Relaxed structures from a DFT study of SiH2F2 adsorbed on Si-terminated PtSi(011) (axes b < a < c)

They can include metastable forms and reference structures, such as a clean host or a free molecule. Learned potentials proposed many of the starting structures, and made any amorphous part.

A slab (F2H2Pt48Si49), relaxed in rev-vdW-DF2 with the first 48 atoms held:
101
Lattice="13.2958 0 0 -5.9615 11.8844 0 0 0 27.5" pbc="T T F"
Si 6.135 1.099 6
Si 12.101 1.52 6
Si 1.321 4.07 6
Si 7.286 4.491 6
Si -3.494 7.041 6
Si 2.472 7.462 6
Si 4.988 10.012 6
Si -2.342 10.433 6
Pt 3.877 0.831 6.859
Pt 8.06 2.352 6.859
Pt -0.938 3.802 6.859
Pt 3.245 5.323 6.859
Pt 7.544 6.773 6.859
Pt -1.569 8.294 6.859
Pt 2.729 9.744 6.859
Pt 6.912 11.265 6.859
Pt 10.164 0.376 7.21
Pt 1.167 1.826 7.21
Pt 5.35 3.347 7.21
Pt 9.648 4.797 7.21
Pt 0.535 6.318 7.21
Pt 4.834 7.768 7.21
Pt -4.279 9.289 7.21
Pt 0.019 10.739 7.21
Si 7.906 0.108 8.069
Si 10.422 2.658 8.069
Si 3.091 3.079 8.069
Si 5.607 5.629 8.069
Si -1.723 6.051 8.069
Si 0.793 8.601 8.069
Si 6.758 9.022 8.069
Si -4.021 11.572 8.069
Si 4.608 0.151 9.099
Si 7.124 2.701 9.099
Si -0.206 3.122 9.099
Si 2.31 5.672 9.099
Si 8.275 6.093 9.099
Si -2.505 8.643 9.099
Si 3.461 9.065 9.099
Si 5.977 11.615 9.099
Pt 0.567 0.984 9.958
Pt 4.866 2.433 9.958
Pt 9.049 3.955 9.958
Pt 0.051 5.405 9.958
Pt 4.234 6.926 9.958
Pt 8.533 8.376 9.958
Pt -0.58 9.897 9.958
Pt 3.719 11.347 9.958
Pt 6.952 0.474 10.266
Pt 11.175 1.971 10.266
Pt 2.139 3.445 10.266
Pt 6.36 4.942 10.266
Pt -2.675 6.416 10.266
Pt 1.546 7.913 10.265
Pt 5.806 9.387 10.266
Pt -3.268 10.884 10.266
Si 2.844 1.302 11.121
Si 8.943 1.641 11.12
Si -1.969 4.273 11.121
Si 4.129 4.612 11.121
Si 6.514 7.244 11.117
Si -0.685 7.583 11.12
Si 1.697 10.216 11.118
Si 7.796 10.555 11.121
Si -0.435 1.227 12.289
Si 5.532 1.647 12.289
Si 8.046 4.2 12.288
Si 0.72 4.617 12.289
Si 3.23 7.17 12.289
Si 9.203 7.587 12.286
Si -1.583 10.141 12.288
Si 4.386 10.561 12.289
Pt 10.535 0.987 13.047
Pt 1.546 2.429 13.049
Pt 5.72 3.957 13.047
Pt 10.028 5.4 13.048
Pt 0.904 6.928 13.048
Pt 5.211 8.373 13.044
Pt -3.908 9.898 13.047
Pt 0.397 11.345 13.05
Pt 3.576 0.43 13.2
Pt 7.834 1.906 13.198
Pt -1.236 3.401 13.2
Pt 3.022 4.876 13.201
Pt 7.245 6.372 13.197
Pt -1.793 7.847 13.199
Pt 2.428 9.343 13.194
Pt 6.688 10.817 13.2
Si 1.295 0.172 14.166
Si 3.815 2.721 14.165
Si 9.777 3.144 14.163
Si -0.999 5.692 14.163
Si 4.964 6.116 14.16
Si 7.484 8.661 14.157
Si 0.149 9.086 14.163
Si 2.664 11.639 14.162
H 4.793 10.406 16.418
F 3.128 8.536 16.612
F 5.638 8.145 17.087
Si 4.448 9.21 17.218
H 4.213 9.462 18.658

A slab (F2H2Pt48Si49), relaxed in rev-vdW-DF2 with the first 48 atoms held:
101
Lattice="13.2958 0 0 -5.9615 11.8844 0 0 0 27.5" pbc="T T F"
Si 6.135 1.099 6
Si 12.101 1.52 6
Si 1.321 4.07 6
Si 7.286 4.491 6
Si -3.494 7.041 6
Si 2.472 7.462 6
Si 4.988 10.012 6
Si -2.342 10.433 6
Pt 3.877 0.831 6.859
Pt 8.06 2.352 6.859
Pt -0.938 3.802 6.859
Pt 3.245 5.323 6.859
Pt 7.544 6.773 6.859
Pt -1.569 8.294 6.859
Pt 2.729 9.744 6.859
Pt 6.912 11.265 6.859
Pt 10.164 0.376 7.21
Pt 1.167 1.826 7.21
Pt 5.35 3.347 7.21
Pt 9.648 4.797 7.21
Pt 0.535 6.318 7.21
Pt 4.834 7.768 7.21
Pt -4.279 9.289 7.21
Pt 0.019 10.739 7.21
Si 7.906 0.108 8.069
Si 10.422 2.658 8.069
Si 3.091 3.079 8.069
Si 5.607 5.629 8.069
Si -1.723 6.051 8.069
Si 0.793 8.601 8.069
Si 6.758 9.022 8.069
Si -4.021 11.572 8.069
Si 4.608 0.151 9.099
Si 7.124 2.701 9.099
Si -0.206 3.122 9.099
Si 2.31 5.672 9.099
Si 8.275 6.093 9.099
Si -2.505 8.643 9.099
Si 3.461 9.065 9.099
Si 5.977 11.615 9.099
Pt 0.567 0.984 9.958
Pt 4.866 2.433 9.958
Pt 9.049 3.955 9.958
Pt 0.051 5.405 9.958
Pt 4.234 6.926 9.958
Pt 8.533 8.376 9.958
Pt -0.58 9.897 9.958
Pt 3.719 11.347 9.958
Pt 6.953 0.474 10.265
Pt 11.175 1.971 10.266
Pt 2.138 3.445 10.266
Pt 6.361 4.941 10.266
Pt -2.676 6.416 10.266
Pt 1.546 7.913 10.266
Pt 5.806 9.387 10.266
Pt -3.268 10.883 10.265
Si 2.845 1.302 11.118
Si 8.943 1.641 11.122
Si -1.97 4.273 11.121
Si 4.129 4.612 11.119
Si 6.512 7.244 11.12
Si -0.686 7.583 11.121
Si 1.701 10.215 11.117
Si 7.796 10.555 11.12
Si -0.436 1.228 12.288
Si 5.535 1.647 12.288
Si 8.046 4.198 12.29
Si 0.717 4.618 12.289
Si 3.231 7.171 12.287
Si 9.202 7.588 12.288
Si -1.583 10.14 12.29
Si 4.386 10.56 12.288
Pt 10.534 0.985 13.047
Pt 1.544 2.431 13.049
Pt 5.72 3.957 13.046
Pt 10.027 5.401 13.048
Pt 0.905 6.928 13.048
Pt 5.213 8.372 13.048
Pt -3.91 9.899 13.047
Pt 0.397 11.345 13.042
Pt 3.576 0.431 13.193
Pt 7.835 1.903 13.201
Pt -1.238 3.401 13.2
Pt 3.02 4.878 13.197
Pt 7.245 6.372 13.2
Pt -1.793 7.847 13.2
Pt 2.429 9.343 13.196
Pt 6.688 10.818 13.199
Si 1.296 0.172 14.162
Si 3.811 2.726 14.16
Si 9.776 3.143 14.165
Si -1 5.692 14.164
Si 4.962 6.115 14.162
Si 7.482 8.664 14.162
Si 0.15 9.088 14.163
Si 2.671 11.631 14.165
H 6.011 1.452 16.402
F -1.665 11.516 16.596
H 0.772 10.979 16.821
Si 5.733 0.16 17.07
F 5.648 0.413 18.647

A slab (F2H2Pt48Si49), relaxed in rev-vdW-DF2 with the first 48 atoms held:
101
Lattice="13.2958 0 0 -5.9615 11.8844 0 0 0 27.5" pbc="T T F"
Si 6.135 1.099 6
Si 12.101 1.52 6
Si 1.321 4.07 6
Si 7.286 4.491 6
Si -3.494 7.041 6
Si 2.472 7.462 6
Si 4.988 10.012 6
Si -2.342 10.433 6
Pt 3.877 0.831 6.859
Pt 8.06 2.352 6.859
Pt -0.938 3.802 6.859
Pt 3.245 5.323 6.859
Pt 7.544 6.773 6.859
Pt -1.569 8.294 6.859
Pt 2.729 9.744 6.859
Pt 6.912 11.265 6.859
Pt 10.164 0.376 7.21
Pt 1.167 1.826 7.21
Pt 5.35 3.347 7.21
Pt 9.648 4.797 7.21
Pt 0.535 6.318 7.21
Pt 4.834 7.768 7.21
Pt -4.279 9.289 7.21
Pt 0.019 10.739 7.21
Si 7.906 0.108 8.069
Si 10.422 2.658 8.069
Si 3.091 3.079 8.069
Si 5.607 5.629 8.069
Si -1.723 6.051 8.069
Si 0.793 8.601 8.069
Si 6.758 9.022 8.069
Si -4.021 11.572 8.069
Si 4.608 0.151 9.099
Si 7.124 2.701 9.099
Si -0.206 3.122 9.099
Si 2.31 5.672 9.099
Si 8.275 6.093 9.099
Si -2.505 8.643 9.099
Si 3.461 9.065 9.099
Si 5.977 11.615 9.099
Pt 0.567 0.984 9.958
Pt 4.866 2.433 9.958
Pt 9.049 3.955 9.958
Pt 0.051 5.405 9.958
Pt 4.234 6.926 9.958
Pt 8.533 8.376 9.958
Pt -0.58 9.897 9.958
Pt 3.719 11.347 9.958
Pt 6.953 0.474 10.266
Pt 11.175 1.97 10.265
Pt 2.139 3.445 10.264
Pt 6.361 4.941 10.266
Pt -2.676 6.416 10.266
Pt 1.547 7.913 10.265
Pt 5.806 9.387 10.266
Pt -3.268 10.884 10.266
Si 2.847 1.301 11.117
Si 8.944 1.641 11.121
Si -1.969 4.273 11.118
Si 4.129 4.612 11.121
Si 6.511 7.244 11.121
Si -0.686 7.584 11.119
Si 1.697 10.216 11.12
Si 7.796 10.554 11.121
Si -0.437 1.227 12.29
Si 5.533 1.647 12.289
Si 8.045 4.199 12.289
Si 0.721 4.618 12.288
Si 3.231 7.17 12.29
Si 9.198 7.59 12.289
Si -1.584 10.143 12.288
Si 4.387 10.56 12.288
Pt 10.534 0.986 13.048
Pt 1.545 2.43 13.038
Pt 5.72 3.957 13.049
Pt 10.025 5.402 13.048
Pt 0.904 6.929 13.046
Pt 5.212 8.373 13.048
Pt -3.91 9.899 13.049
Pt 0.398 11.344 13.048
Pt 3.577 0.43 13.198
Pt 7.835 1.905 13.199
Pt -1.239 3.402 13.196
Pt 3.022 4.875 13.199
Pt 7.243 6.372 13.2
Pt -1.795 7.85 13.197
Pt 2.429 9.343 13.199
Pt 6.688 10.818 13.2
Si 1.296 0.174 14.164
Si 3.815 2.719 14.166
Si 9.777 3.143 14.165
Si -1.002 5.697 14.153
Si 4.961 6.116 14.165
Si 7.481 8.663 14.164
Si 0.148 9.088 14.165
Si 2.668 11.635 14.162
F 1.23 4.453 16.624
F -0.557 2.581 16.655
H 1.888 2.039 16.773
Si 0.872 3.015 17.23
H 0.753 3.151 18.699

A slab (F2H2Pt48Si49), relaxed in rev-vdW-DF2 with the first 48 atoms held:
101
Lattice="13.2958 0 0 -5.9615 11.8844 0 0 0 27.5" pbc="T T F"
Si 6.135 1.099 6
Si 12.101 1.52 6
Si 1.321 4.07 6
Si 7.286 4.491 6
Si -3.494 7.041 6
Si 2.472 7.462 6
Si 4.988 10.012 6
Si -2.342 10.433 6
Pt 3.877 0.831 6.859
Pt 8.06 2.352 6.859
Pt -0.938 3.802 6.859
Pt 3.245 5.323 6.859
Pt 7.544 6.773 6.859
Pt -1.569 8.294 6.859
Pt 2.729 9.744 6.859
Pt 6.912 11.265 6.859
Pt 10.164 0.376 7.21
Pt 1.167 1.826 7.21
Pt 5.35 3.347 7.21
Pt 9.648 4.797 7.21
Pt 0.535 6.318 7.21
Pt 4.834 7.768 7.21
Pt -4.279 9.289 7.21
Pt 0.019 10.739 7.21
Si 7.906 0.108 8.069
Si 10.422 2.658 8.069
Si 3.091 3.079 8.069
Si 5.607 5.629 8.069
Si -1.723 6.051 8.069
Si 0.793 8.601 8.069
Si 6.758 9.022 8.069
Si -4.021 11.572 8.069
Si 4.608 0.151 9.099
Si 7.124 2.701 9.099
Si -0.206 3.122 9.099
Si 2.31 5.672 9.099
Si 8.275 6.093 9.099
Si -2.505 8.643 9.099
Si 3.461 9.065 9.099
Si 5.977 11.615 9.099
Pt 0.567 0.984 9.958
Pt 4.866 2.433 9.958
Pt 9.049 3.955 9.958
Pt 0.051 5.405 9.958
Pt 4.234 6.926 9.958
Pt 8.533 8.376 9.958
Pt -0.58 9.897 9.958
Pt 3.719 11.347 9.958
Pt 6.953 0.474 10.266
Pt 11.175 1.97 10.265
Pt 2.139 3.445 10.266
Pt 6.362 4.942 10.267
Pt -2.675 6.416 10.265
Pt 1.546 7.913 10.266
Pt 5.806 9.387 10.266
Pt -3.268 10.884 10.266
Si 2.845 1.302 11.12
Si 8.944 1.641 11.121
Si -1.967 4.272 11.117
Si 4.13 4.612 11.12
Si 6.512 7.244 11.119
Si -0.686 7.583 11.121
Si 1.697 10.215 11.121
Si 7.796 10.555 11.119
Si -0.437 1.23 12.288
Si 5.534 1.647 12.288
Si 8.045 4.199 12.29
Si 0.719 4.618 12.288
Si 3.23 7.17 12.288
Si 9.202 7.588 12.288
Si -1.584 10.141 12.29
Si 4.384 10.561 12.288
Pt 10.533 0.986 13.05
Pt 1.546 2.43 13.047
Pt 5.72 3.957 13.049
Pt 10.026 5.402 13.039
Pt 0.905 6.927 13.049
Pt 5.21 8.374 13.045
Pt -3.911 9.899 13.047
Pt 0.397 11.344 13.048
Pt 3.576 0.429 13.199
Pt 7.835 1.905 13.199
Pt -1.238 3.4 13.198
Pt 3.021 4.876 13.198
Pt 7.242 6.373 13.2
Pt -1.792 7.847 13.2
Pt 2.429 9.344 13.2
Pt 6.686 10.821 13.196
Si 1.295 0.175 14.166
Si 3.815 2.721 14.163
Si 9.78 3.143 14.169
Si -0.999 5.689 14.161
Si 4.96 6.115 14.166
Si 7.479 8.667 14.151
Si 0.147 9.087 14.164
Si 2.667 11.635 14.163
H 8.08 5.394 16.416
F -3.702 7.385 16.569
H 10.537 5.079 16.799
Si 9.32 5.885 17.06
F 9.082 5.938 18.64

A slab (F2H2Pt48Si49), relaxed in rev-vdW-DF2 with the first 48 atoms held:
101
Lattice="13.2958 0 0 -5.9615 11.8844 0 0 0 27.5" pbc="T T F"
Si 6.135 1.099 6
Si 12.101 1.52 6
Si 1.321 4.07 6
Si 7.286 4.491 6
Si -3.494 7.041 6
Si 2.472 7.462 6
Si 4.988 10.012 6
Si -2.342 10.433 6
Pt 3.877 0.831 6.859
Pt 8.06 2.352 6.859
Pt -0.938 3.802 6.859
Pt 3.245 5.323 6.859
Pt 7.544 6.773 6.859
Pt -1.569 8.294 6.859
Pt 2.729 9.744 6.859
Pt 6.912 11.265 6.859
Pt 10.164 0.376 7.21
Pt 1.167 1.826 7.21
Pt 5.35 3.347 7.21
Pt 9.648 4.797 7.21
Pt 0.535 6.318 7.21
Pt 4.834 7.768 7.21
Pt -4.279 9.289 7.21
Pt 0.019 10.739 7.21
Si 7.906 0.108 8.069
Si 10.422 2.658 8.069
Si 3.091 3.079 8.069
Si 5.607 5.629 8.069
Si -1.723 6.051 8.069
Si 0.793 8.601 8.069
Si 6.758 9.022 8.069
Si -4.021 11.572 8.069
Si 4.608 0.151 9.099
Si 7.124 2.701 9.099
Si -0.206 3.122 9.099
Si 2.31 5.672 9.099
Si 8.275 6.093 9.099
Si -2.505 8.643 9.099
Si 3.461 9.065 9.099
Si 5.977 11.615 9.099
Pt 0.567 0.984 9.958
Pt 4.866 2.433 9.958
Pt 9.049 3.955 9.958
Pt 0.051 5.405 9.958
Pt 4.234 6.926 9.958
Pt 8.533 8.376 9.958
Pt -0.58 9.897 9.958
Pt 3.719 11.347 9.958
Pt 6.953 0.474 10.265
Pt 11.175 1.971 10.266
Pt 2.139 3.445 10.266
Pt 6.361 4.942 10.266
Pt -2.676 6.416 10.265
Pt 1.546 7.913 10.266
Pt 5.806 9.387 10.266
Pt -3.268 10.884 10.264
Si 2.845 1.302 11.121
Si 8.944 1.641 11.12
Si -1.97 4.273 11.121
Si 4.129 4.612 11.121
Si 6.512 7.244 11.121
Si -0.686 7.583 11.118
Si 1.698 10.216 11.119
Si 7.795 10.556 11.117
Si -0.435 1.228 12.289
Si 5.533 1.647 12.29
Si 8.046 4.199 12.288
Si 0.72 4.617 12.288
Si 3.234 7.168 12.289
Si 9.201 7.588 12.29
Si -1.584 10.143 12.288
Si 4.388 10.56 12.288
Pt 10.535 0.986 13.048
Pt 1.546 2.43 13.049
Pt 5.721 3.956 13.048
Pt 10.028 5.401 13.048
Pt 0.908 6.927 13.048
Pt 5.214 8.371 13.049
Pt -3.908 9.899 13.038
Pt 0.4 11.343 13.046
Pt 3.576 0.43 13.199
Pt 7.836 1.904 13.199
Pt -1.236 3.401 13.199
Pt 3.022 4.875 13.2
Pt 7.245 6.372 13.2
Pt -1.791 7.846 13.196
Pt 2.434 9.343 13.197
Pt 6.688 10.818 13.197
Si 1.293 0.173 14.165
Si 3.816 2.72 14.165
Si 9.777 3.145 14.162
Si -1.001 5.692 14.165
Si 4.963 6.115 14.164
Si 7.483 8.665 14.164
Si 0.153 9.087 14.154
Si 2.668 11.635 14.165
F -1.961 10.572 16.613
F -2.815 8.129 16.666
H -4.41 10.061 16.776
Si -3.075 9.604 17.23
H -2.894 9.572 18.699
